Relaxed structures from a DFT study of Zn(C2H5)(acac) adsorbed on Ir(111)

They can include metastable forms and reference structures, such as a clean host or a free molecule. Learned potentials proposed many of the starting structures, and made any amorphous part.

A slab (C7H12Ir150O2Zn), relaxed in rev-vdW-DF2 with the first 100 atoms held:
172
Lattice="13.643 0 0 -6.8215 11.8152 0 0 0 30" pbc="T T F"
Ir 1.364 0.788 6
Ir 4.093 0.788 6
Ir 6.821 0.788 6
Ir 9.55 0.788 6
Ir 12.279 0.788 6
Ir 0 3.151 6
Ir 2.729 3.151 6
Ir 5.457 3.151 6
Ir 8.186 3.151 6
Ir 10.914 3.151 6
Ir -1.364 5.514 6
Ir 1.364 5.514 6
Ir 4.093 5.514 6
Ir 6.822 5.514 6
Ir 9.55 5.514 6
Ir -2.729 7.877 6
Ir 0 7.877 6
Ir 2.729 7.877 6
Ir 5.457 7.877 6
Ir 8.186 7.877 6
Ir -4.093 10.24 6
Ir -1.364 10.24 6
Ir 1.364 10.24 6
Ir 4.093 10.24 6
Ir 6.822 10.24 6
Ir 0 0 8.228
Ir 2.729 0 8.228
Ir 5.457 0 8.228
Ir 8.186 0 8.228
Ir 10.914 0 8.228
Ir -1.364 2.363 8.228
Ir 1.364 2.363 8.228
Ir 4.093 2.363 8.228
Ir 6.822 2.363 8.228
Ir 9.55 2.363 8.228
Ir -2.729 4.726 8.228
Ir 0 4.726 8.228
Ir 2.729 4.726 8.228
Ir 5.457 4.726 8.228
Ir 8.186 4.726 8.228
Ir -4.093 7.089 8.228
Ir -1.364 7.089 8.228
Ir 1.364 7.089 8.228
Ir 4.093 7.089 8.228
Ir 6.821 7.089 8.228
Ir -5.457 9.452 8.228
Ir -2.729 9.452 8.228
Ir 0 9.452 8.228
Ir 2.729 9.452 8.228
Ir 5.457 9.452 8.228
Ir 0 1.575 10.456
Ir 2.729 1.575 10.456
Ir 5.457 1.575 10.456
Ir 8.186 1.575 10.456
Ir 10.914 1.575 10.456
Ir -1.364 3.938 10.456
Ir 1.364 3.938 10.456
Ir 4.093 3.938 10.456
Ir 6.822 3.938 10.456
Ir 9.55 3.938 10.456
Ir -2.729 6.301 10.456
Ir 0 6.301 10.456
Ir 2.729 6.301 10.456
Ir 5.457 6.301 10.456
Ir 8.186 6.301 10.456
Ir -4.093 8.665 10.456
Ir -1.364 8.665 10.456
Ir 1.364 8.665 10.456
Ir 4.093 8.665 10.456
Ir 6.821 8.665 10.456
Ir -5.457 11.027 10.456
Ir -2.729 11.027 10.456
Ir 0 11.027 10.456
Ir 2.729 11.027 10.456
Ir 5.457 11.027 10.456
Ir 1.364 0.788 12.684
Ir 4.093 0.788 12.684
Ir 6.821 0.788 12.684
Ir 9.55 0.788 12.684
Ir 12.279 0.788 12.684
Ir 0 3.151 12.684
Ir 2.729 3.151 12.684
Ir 5.457 3.151 12.684
Ir 8.186 3.151 12.684
Ir 10.914 3.151 12.684
Ir -1.364 5.514 12.684
Ir 1.364 5.514 12.684
Ir 4.093 5.514 12.684
Ir 6.822 5.514 12.684
Ir 9.55 5.514 12.684
Ir -2.729 7.877 12.684
Ir 0 7.877 12.684
Ir 2.729 7.877 12.684
Ir 5.457 7.877 12.684
Ir 8.186 7.877 12.684
Ir -4.093 10.24 12.684
Ir -1.364 10.24 12.684
Ir 1.364 10.24 12.684
Ir 4.093 10.24 12.684
Ir 6.822 10.24 12.684
Ir 0.004 0 14.906
Ir 2.728 -0.001 14.902
Ir -1.355 2.357 14.888
Ir 1.364 2.381 14.925
Ir 4.09 2.365 14.9
Ir 6.823 2.362 14.898
Ir 9.555 2.362 14.899
Ir -2.724 4.742 14.926
Ir 0.011 4.719 14.924
Ir 2.711 4.715 14.924
Ir 5.458 4.727 14.902
Ir 8.193 4.726 14.896
Ir -4.076 7.079 14.928
Ir -1.374 7.076 14.928
Ir 1.371 7.084 14.889
Ir 4.094 7.085 14.906
Ir 6.827 7.089 14.9
Ir -5.454 9.448 14.901
Ir -2.725 9.445 14.896
Ir 0.003 9.448 14.899
Ir 5.461 9.449 14.899
Ir 2.732 9.45 14.899
Ir -1.363 11.813 14.898
Ir 1.367 11.813 14.9
Ir 4.096 11.812 14.899
Ir -0.012 1.557 17.084
Ir 2.742 1.561 17.076
Ir 5.464 1.57 17.083
Ir 8.183 1.571 17.085
Ir 10.913 1.566 17.083
Ir -1.385 3.887 17.061
Ir 4.107 3.933 17.076
Ir 6.821 3.936 17.086
Ir 9.537 3.919 17.078
Ir 0.035 6.339 17.066
Ir 2.739 6.32 17.083
Ir 5.464 6.303 17.086
Ir 8.166 6.296 17.08
Ir -4.098 8.683 17.08
Ir -1.352 8.684 17.079
Ir 1.371 8.67 17.084
Ir 4.096 8.669 17.088
Ir 6.821 8.665 17.085
Ir -5.455 11.021 17.088
Ir -2.726 11.027 17.087
Ir 0.003 11.031 17.085
Ir 2.73 11.026 17.084
Ir 5.455 11.022 17.088
Ir -2.739 6.309 17.256
Ir 1.395 3.92 17.357
Zn -0.32 4.89 19.177
H 2.065 2.557 19.522
C 1.714 3.603 19.495
C -2.835 6.389 19.52
H 3.72 4.405 19.736
H -3.764 6.951 19.664
H 8.527 5.019 19.972
C 10.687 5.014 20.048
H -2.68 9.046 19.968
H 0.795 3.509 20.135
H 2.454 5.591 20.088
C -1.677 7.135 20.055
O -1.971 4.246 20.2
C 2.718 4.525 20.18
O -0.537 6.624 20.216
H 9.273 3.466 20.503
C 9.346 4.559 20.542
H -0.967 9.104 20.528
C -1.902 8.532 20.55
H 2.791 4.28 21.254
H 9.25 4.88 21.596
H -2.25 8.467 21.597

A slab (C7H12Ir150O2Zn), relaxed in rev-vdW-DF2 with the first 100 atoms held:
172
Lattice="13.643 0 0 -6.8215 11.8152 0 0 0 30" pbc="T T F"
Ir 1.364 0.788 6
Ir 4.093 0.788 6
Ir 6.821 0.788 6
Ir 9.55 0.788 6
Ir 12.279 0.788 6
Ir 0 3.151 6
Ir 2.729 3.151 6
Ir 5.457 3.151 6
Ir 8.186 3.151 6
Ir 10.914 3.151 6
Ir -1.364 5.514 6
Ir 1.364 5.514 6
Ir 4.093 5.514 6
Ir 6.822 5.514 6
Ir 9.55 5.514 6
Ir -2.729 7.877 6
Ir 0 7.877 6
Ir 2.729 7.877 6
Ir 5.457 7.877 6
Ir 8.186 7.877 6
Ir -4.093 10.24 6
Ir -1.364 10.24 6
Ir 1.364 10.24 6
Ir 4.093 10.24 6
Ir 6.822 10.24 6
Ir 0 0 8.228
Ir 2.729 0 8.228
Ir 5.457 0 8.228
Ir 8.186 0 8.228
Ir 10.914 0 8.228
Ir -1.364 2.363 8.228
Ir 1.364 2.363 8.228
Ir 4.093 2.363 8.228
Ir 6.822 2.363 8.228
Ir 9.55 2.363 8.228
Ir -2.729 4.726 8.228
Ir 0 4.726 8.228
Ir 2.729 4.726 8.228
Ir 5.457 4.726 8.228
Ir 8.186 4.726 8.228
Ir -4.093 7.089 8.228
Ir -1.364 7.089 8.228
Ir 1.364 7.089 8.228
Ir 4.093 7.089 8.228
Ir 6.821 7.089 8.228
Ir -5.457 9.452 8.228
Ir -2.729 9.452 8.228
Ir 0 9.452 8.228
Ir 2.729 9.452 8.228
Ir 5.457 9.452 8.228
Ir 0 1.575 10.456
Ir 2.729 1.575 10.456
Ir 5.457 1.575 10.456
Ir 8.186 1.575 10.456
Ir 10.914 1.575 10.456
Ir -1.364 3.938 10.456
Ir 1.364 3.938 10.456
Ir 4.093 3.938 10.456
Ir 6.822 3.938 10.456
Ir 9.55 3.938 10.456
Ir -2.729 6.301 10.456
Ir 0 6.301 10.456
Ir 2.729 6.301 10.456
Ir 5.457 6.301 10.456
Ir 8.186 6.301 10.456
Ir -4.093 8.665 10.456
Ir -1.364 8.665 10.456
Ir 1.364 8.665 10.456
Ir 4.093 8.665 10.456
Ir 6.821 8.665 10.456
Ir -5.457 11.027 10.456
Ir -2.729 11.027 10.456
Ir 0 11.027 10.456
Ir 2.729 11.027 10.456
Ir 5.457 11.027 10.456
Ir 1.364 0.788 12.684
Ir 4.093 0.788 12.684
Ir 6.821 0.788 12.684
Ir 9.55 0.788 12.684
Ir 12.279 0.788 12.684
Ir 0 3.151 12.684
Ir 2.729 3.151 12.684
Ir 5.457 3.151 12.684
Ir 8.186 3.151 12.684
Ir 10.914 3.151 12.684
Ir -1.364 5.514 12.684
Ir 1.364 5.514 12.684
Ir 4.093 5.514 12.684
Ir 6.822 5.514 12.684
Ir 9.55 5.514 12.684
Ir -2.729 7.877 12.684
Ir 0 7.877 12.684
Ir 2.729 7.877 12.684
Ir 5.457 7.877 12.684
Ir 8.186 7.877 12.684
Ir -4.093 10.24 12.684
Ir -1.364 10.24 12.684
Ir 1.364 10.24 12.684
Ir 4.093 10.24 12.684
Ir 6.822 10.24 12.684
Ir 2.719 -0.001 14.907
Ir 5.459 0.001 14.895
Ir 10.921 0.006 14.878
Ir -1.343 2.348 14.924
Ir 1.35 2.349 14.927
Ir 4.094 2.364 14.898
Ir 6.829 2.364 14.893
Ir 9.562 2.362 14.905
Ir -2.728 4.726 14.907
Ir 0.001 4.72 14.898
Ir 2.731 4.724 14.901
Ir 5.462 4.728 14.9
Ir 8.188 4.731 14.899
Ir -4.094 7.101 14.9
Ir -1.366 7.089 14.898
Ir 1.366 7.088 14.898
Ir 4.099 7.092 14.896
Ir 6.827 7.1 14.914
Ir -2.739 9.447 14.907
Ir 5.476 9.448 14.929
Ir 8.185 9.443 14.917
Ir -0.002 9.454 14.902
Ir 2.734 9.452 14.898
Ir 1.371 11.814 14.899
Ir 0.011 0 14.961
Ir 2.764 1.598 17.074
Ir 5.471 1.584 17.083
Ir 8.187 1.577 17.084
Ir 10.9 1.57 17.082
Ir 4.099 3.943 17.086
Ir 6.827 3.935 17.084
Ir 9.547 3.935 17.084
Ir -1.37 3.959 17.079
Ir 1.373 3.962 17.078
Ir -2.727 6.314 17.085
Ir 0.001 6.309 17.083
Ir 2.728 6.305 17.086
Ir 5.44 6.284 17.082
Ir 8.199 6.268 17.068
Ir -1.36 8.659 17.083
Ir 1.355 8.663 17.085
Ir 4.066 8.659 17.085
Ir -5.375 11.042 17.092
Ir -2.681 11.049 17.066
Ir 0.011 11.031 17.082
Ir 2.724 11.03 17.081
Ir 5.384 11.011 17.077
Ir 6.789 8.617 17.185
Ir -4.096 8.684 17.221
Ir -0.005 1.629 17.34
O -5.037 10.66 19.134
C -4.843 9.267 19.19
Zn 6.671 11.5 19.169
C 7.491 8.502 19.256
H 7.692 7.435 19.436
C 0.17 2.011 19.491
H 0.999 2.739 19.519
H -1.362 3.532 19.721
H 0.627 1.209 20.144
H 11.701 1.907 20.105
H 5.528 6.931 20.094
C 6.377 8.918 20.113
H -2.897 9.463 20.116
C -1.068 2.572 20.181
H -3.637 7.847 20.301
C -3.842 8.927 20.28
O 6.092 10.114 20.431
C 5.522 7.84 20.713
H 4.495 8.199 20.85
H -0.864 2.759 21.25
H -4.256 9.233 21.259
H 5.935 7.585 21.704

A slab (C7H12Ir150O2Zn), relaxed in rev-vdW-DF2 with the first 100 atoms held:
172
Lattice="13.643 0 0 -6.8215 11.8152 0 0 0 30" pbc="T T F"
Ir 1.364 0.788 6
Ir 4.093 0.788 6
Ir 6.821 0.788 6
Ir 9.55 0.788 6
Ir 12.279 0.788 6
Ir 0 3.151 6
Ir 2.729 3.151 6
Ir 5.457 3.151 6
Ir 8.186 3.151 6
Ir 10.914 3.151 6
Ir -1.364 5.514 6
Ir 1.364 5.514 6
Ir 4.093 5.514 6
Ir 6.822 5.514 6
Ir 9.55 5.514 6
Ir -2.729 7.877 6
Ir 0 7.877 6
Ir 2.729 7.877 6
Ir 5.457 7.877 6
Ir 8.186 7.877 6
Ir -4.093 10.24 6
Ir -1.364 10.24 6
Ir 1.364 10.24 6
Ir 4.093 10.24 6
Ir 6.822 10.24 6
Ir 0 0 8.228
Ir 2.729 0 8.228
Ir 5.457 0 8.228
Ir 8.186 0 8.228
Ir 10.914 0 8.228
Ir -1.364 2.363 8.228
Ir 1.364 2.363 8.228
Ir 4.093 2.363 8.228
Ir 6.822 2.363 8.228
Ir 9.55 2.363 8.228
Ir -2.729 4.726 8.228
Ir 0 4.726 8.228
Ir 2.729 4.726 8.228
Ir 5.457 4.726 8.228
Ir 8.186 4.726 8.228
Ir -4.093 7.089 8.228
Ir -1.364 7.089 8.228
Ir 1.364 7.089 8.228
Ir 4.093 7.089 8.228
Ir 6.821 7.089 8.228
Ir -5.457 9.452 8.228
Ir -2.729 9.452 8.228
Ir 0 9.452 8.228
Ir 2.729 9.452 8.228
Ir 5.457 9.452 8.228
Ir 0 1.575 10.456
Ir 2.729 1.575 10.456
Ir 5.457 1.575 10.456
Ir 8.186 1.575 10.456
Ir 10.914 1.575 10.456
Ir -1.364 3.938 10.456
Ir 1.364 3.938 10.456
Ir 4.093 3.938 10.456
Ir 6.822 3.938 10.456
Ir 9.55 3.938 10.456
Ir -2.729 6.301 10.456
Ir 0 6.301 10.456
Ir 2.729 6.301 10.456
Ir 5.457 6.301 10.456
Ir 8.186 6.301 10.456
Ir -4.093 8.665 10.456
Ir -1.364 8.665 10.456
Ir 1.364 8.665 10.456
Ir 4.093 8.665 10.456
Ir 6.821 8.665 10.456
Ir -5.457 11.027 10.456
Ir -2.729 11.027 10.456
Ir 0 11.027 10.456
Ir 2.729 11.027 10.456
Ir 5.457 11.027 10.456
Ir 1.364 0.788 12.684
Ir 4.093 0.788 12.684
Ir 6.821 0.788 12.684
Ir 9.55 0.788 12.684
Ir 12.279 0.788 12.684
Ir 0 3.151 12.684
Ir 2.729 3.151 12.684
Ir 5.457 3.151 12.684
Ir 8.186 3.151 12.684
Ir 10.914 3.151 12.684
Ir -1.364 5.514 12.684
Ir 1.364 5.514 12.684
Ir 4.093 5.514 12.684
Ir 6.822 5.514 12.684
Ir 9.55 5.514 12.684
Ir -2.729 7.877 12.684
Ir 0 7.877 12.684
Ir 2.729 7.877 12.684
Ir 5.457 7.877 12.684
Ir 8.186 7.877 12.684
Ir -4.093 10.24 12.684
Ir -1.364 10.24 12.684
Ir 1.364 10.24 12.684
Ir 4.093 10.24 12.684
Ir 6.822 10.24 12.684
Ir 2.721 0.007 14.915
Ir 10.922 -0.001 14.903
Ir -1.36 2.36 14.901
Ir 1.37 2.355 14.912
Ir 4.083 2.353 14.921
Ir 6.82 2.357 14.892
Ir 9.548 2.357 14.902
Ir -2.727 4.721 14.895
Ir 0.003 4.721 14.9
Ir 2.731 4.721 14.898
Ir 5.458 4.722 14.901
Ir 8.186 4.723 14.9
Ir -4.093 7.089 14.899
Ir -1.365 7.086 14.895
Ir 1.367 7.087 14.899
Ir 4.097 7.089 14.901
Ir 6.826 7.091 14.905
Ir -5.454 9.465 14.91
Ir -2.729 9.463 14.915
Ir 0 9.46 14.915
Ir 2.734 9.451 14.901
Ir 5.465 9.454 14.902
Ir -6.809 11.813 14.901
Ir -1.381 11.81 14.945
Ir 1.359 11.812 14.909
Ir -0.033 1.581 17.069
Ir 5.475 1.614 17.093
Ir 8.195 1.586 17.088
Ir 10.91 1.576 17.086
Ir -1.368 3.937 17.084
Ir 6.822 3.937 17.087
Ir 9.552 3.937 17.084
Ir 1.358 3.958 17.079
Ir 4.104 3.962 17.085
Ir -2.729 6.288 17.084
Ir 0.001 6.297 17.086
Ir 2.731 6.305 17.084
Ir 5.461 6.309 17.088
Ir 8.183 6.288 17.086
Ir -4.099 8.618 17.069
Ir -1.349 8.625 17.079
Ir 1.376 8.655 17.085
Ir 4.098 8.663 17.086
Ir 6.817 8.662 17.092
Ir -2.743 10.973 17.109
Ir 0.032 11.02 17.128
Ir 2.743 11.024 17.086
Ir 5.466 11.023 17.087
Ir 2.711 1.622 17.171
Ir -5.44 11.028 17.216
O -3.243 10.832 19.106
C 2.333 1.082 19.24
C -4.518 11.384 19.192
Zn 5.577 0.04 19.289
H 1.333 1.474 19.478
H -0.998 8.759 19.704
H 0.941 10.458 19.9
C 3.341 1.825 20.013
H 2.071 3.584 20.062
H -5.356 9.623 20.126
O 4.516 1.445 20.259
C -5.323 10.709 20.288
H -6.351 11.096 20.319
C -0.045 10.615 20.351
C 2.911 3.136 20.612
H 3.758 3.834 20.646
C -0.779 9.319 20.636
H -1.74 9.479 21.146
H 0.079 11.258 21.24
H -0.164 8.645 21.26
H -4.837 10.906 21.262
H 2.584 2.944 21.649

A slab (C7H12Ir150O2Zn), relaxed in rev-vdW-DF2 with the first 100 atoms held:
172
Lattice="13.643 0 0 -6.8215 11.8152 0 0 0 30" pbc="T T F"
Ir 1.364 0.788 6
Ir 4.093 0.788 6
Ir 6.821 0.788 6
Ir 9.55 0.788 6
Ir 12.279 0.788 6
Ir 0 3.151 6
Ir 2.729 3.151 6
Ir 5.457 3.151 6
Ir 8.186 3.151 6
Ir 10.914 3.151 6
Ir -1.364 5.514 6
Ir 1.364 5.514 6
Ir 4.093 5.514 6
Ir 6.822 5.514 6
Ir 9.55 5.514 6
Ir -2.729 7.877 6
Ir 0 7.877 6
Ir 2.729 7.877 6
Ir 5.457 7.877 6
Ir 8.186 7.877 6
Ir -4.093 10.24 6
Ir -1.364 10.24 6
Ir 1.364 10.24 6
Ir 4.093 10.24 6
Ir 6.822 10.24 6
Ir 0 0 8.228
Ir 2.729 0 8.228
Ir 5.457 0 8.228
Ir 8.186 0 8.228
Ir 10.914 0 8.228
Ir -1.364 2.363 8.228
Ir 1.364 2.363 8.228
Ir 4.093 2.363 8.228
Ir 6.822 2.363 8.228
Ir 9.55 2.363 8.228
Ir -2.729 4.726 8.228
Ir 0 4.726 8.228
Ir 2.729 4.726 8.228
Ir 5.457 4.726 8.228
Ir 8.186 4.726 8.228
Ir -4.093 7.089 8.228
Ir -1.364 7.089 8.228
Ir 1.364 7.089 8.228
Ir 4.093 7.089 8.228
Ir 6.821 7.089 8.228
Ir -5.457 9.452 8.228
Ir -2.729 9.452 8.228
Ir 0 9.452 8.228
Ir 2.729 9.452 8.228
Ir 5.457 9.452 8.228
Ir 0 1.575 10.456
Ir 2.729 1.575 10.456
Ir 5.457 1.575 10.456
Ir 8.186 1.575 10.456
Ir 10.914 1.575 10.456
Ir -1.364 3.938 10.456
Ir 1.364 3.938 10.456
Ir 4.093 3.938 10.456
Ir 6.822 3.938 10.456
Ir 9.55 3.938 10.456
Ir -2.729 6.301 10.456
Ir 0 6.301 10.456
Ir 2.729 6.301 10.456
Ir 5.457 6.301 10.456
Ir 8.186 6.301 10.456
Ir -4.093 8.665 10.456
Ir -1.364 8.665 10.456
Ir 1.364 8.665 10.456
Ir 4.093 8.665 10.456
Ir 6.821 8.665 10.456
Ir -5.457 11.027 10.456
Ir -2.729 11.027 10.456
Ir 0 11.027 10.456
Ir 2.729 11.027 10.456
Ir 5.457 11.027 10.456
Ir 1.364 0.788 12.684
Ir 4.093 0.788 12.684
Ir 6.821 0.788 12.684
Ir 9.55 0.788 12.684
Ir 12.279 0.788 12.684
Ir 0 3.151 12.684
Ir 2.729 3.151 12.684
Ir 5.457 3.151 12.684
Ir 8.186 3.151 12.684
Ir 10.914 3.151 12.684
Ir -1.364 5.514 12.684
Ir 1.364 5.514 12.684
Ir 4.093 5.514 12.684
Ir 6.822 5.514 12.684
Ir 9.55 5.514 12.684
Ir -2.729 7.877 12.684
Ir 0 7.877 12.684
Ir 2.729 7.877 12.684
Ir 5.457 7.877 12.684
Ir 8.186 7.877 12.684
Ir -4.093 10.24 12.684
Ir -1.364 10.24 12.684
Ir 1.364 10.24 12.684
Ir 4.093 10.24 12.684
Ir 6.822 10.24 12.684
Ir 0 0.018 14.925
Ir 2.726 0.002 14.9
Ir 5.459 -0.001 14.898
Ir 8.191 -0.001 14.899
Ir -1.354 2.356 14.924
Ir 1.346 2.352 14.924
Ir 4.093 2.364 14.902
Ir 6.829 2.364 14.896
Ir 9.555 2.379 14.926
Ir 0.007 4.721 14.889
Ir 2.73 4.721 14.906
Ir 5.463 4.726 14.9
Ir 8.203 4.716 14.928
Ir 10.905 4.713 14.928
Ir -4.09 7.082 14.896
Ir -1.361 7.085 14.899
Ir 1.368 7.088 14.899
Ir 4.097 7.086 14.899
Ir 6.824 7.085 14.901
Ir 2.732 9.449 14.899
Ir -5.457 9.451 14.902
Ir -2.727 9.45 14.898
Ir 0.003 9.45 14.9
Ir 5.462 9.452 14.906
Ir 4.102 11.81 14.888
Ir 10.894 1.524 17.061
Ir 2.743 1.57 17.076
Ir 5.456 1.573 17.086
Ir 8.173 1.556 17.078
Ir 4.099 3.941 17.086
Ir 6.802 3.933 17.081
Ir -1.329 3.976 17.066
Ir 1.375 3.957 17.082
Ir -2.716 6.321 17.079
Ir 0.007 6.307 17.084
Ir 2.732 6.306 17.088
Ir 5.457 6.302 17.086
Ir 8.18 6.321 17.08
Ir -4.09 8.664 17.087
Ir -1.361 8.669 17.085
Ir 1.366 8.663 17.084
Ir 4.091 8.659 17.088
Ir 6.824 8.658 17.088
Ir -5.443 11.013 17.076
Ir -2.722 11.023 17.083
Ir -0.003 11.024 17.085
Ir 2.727 11.018 17.083
Ir 5.446 11.01 17.084
Ir 9.54 3.947 17.256
Ir 0.031 1.557 17.357
Zn 11.957 2.527 19.177
H 0.697 0.198 19.525
C 0.348 1.245 19.495
C 9.449 4.037 19.52
H 2.353 2.047 19.735
H 8.523 4.604 19.664
H 7.161 2.683 19.975
C 9.321 2.663 20.049
H 9.617 6.695 19.967
H -0.572 1.152 20.136
H 1.087 3.234 20.085
C 10.611 4.779 20.054
O 10.302 1.891 20.202
C 1.351 2.168 20.179
O -1.895 4.262 20.215
H 7.897 1.123 20.5
C 7.978 2.216 20.543
C -3.251 6.176 20.55
H -2.312 6.743 20.529
H 1.424 1.925 21.254
H 7.885 2.532 21.598
H 10.043 6.113 21.596
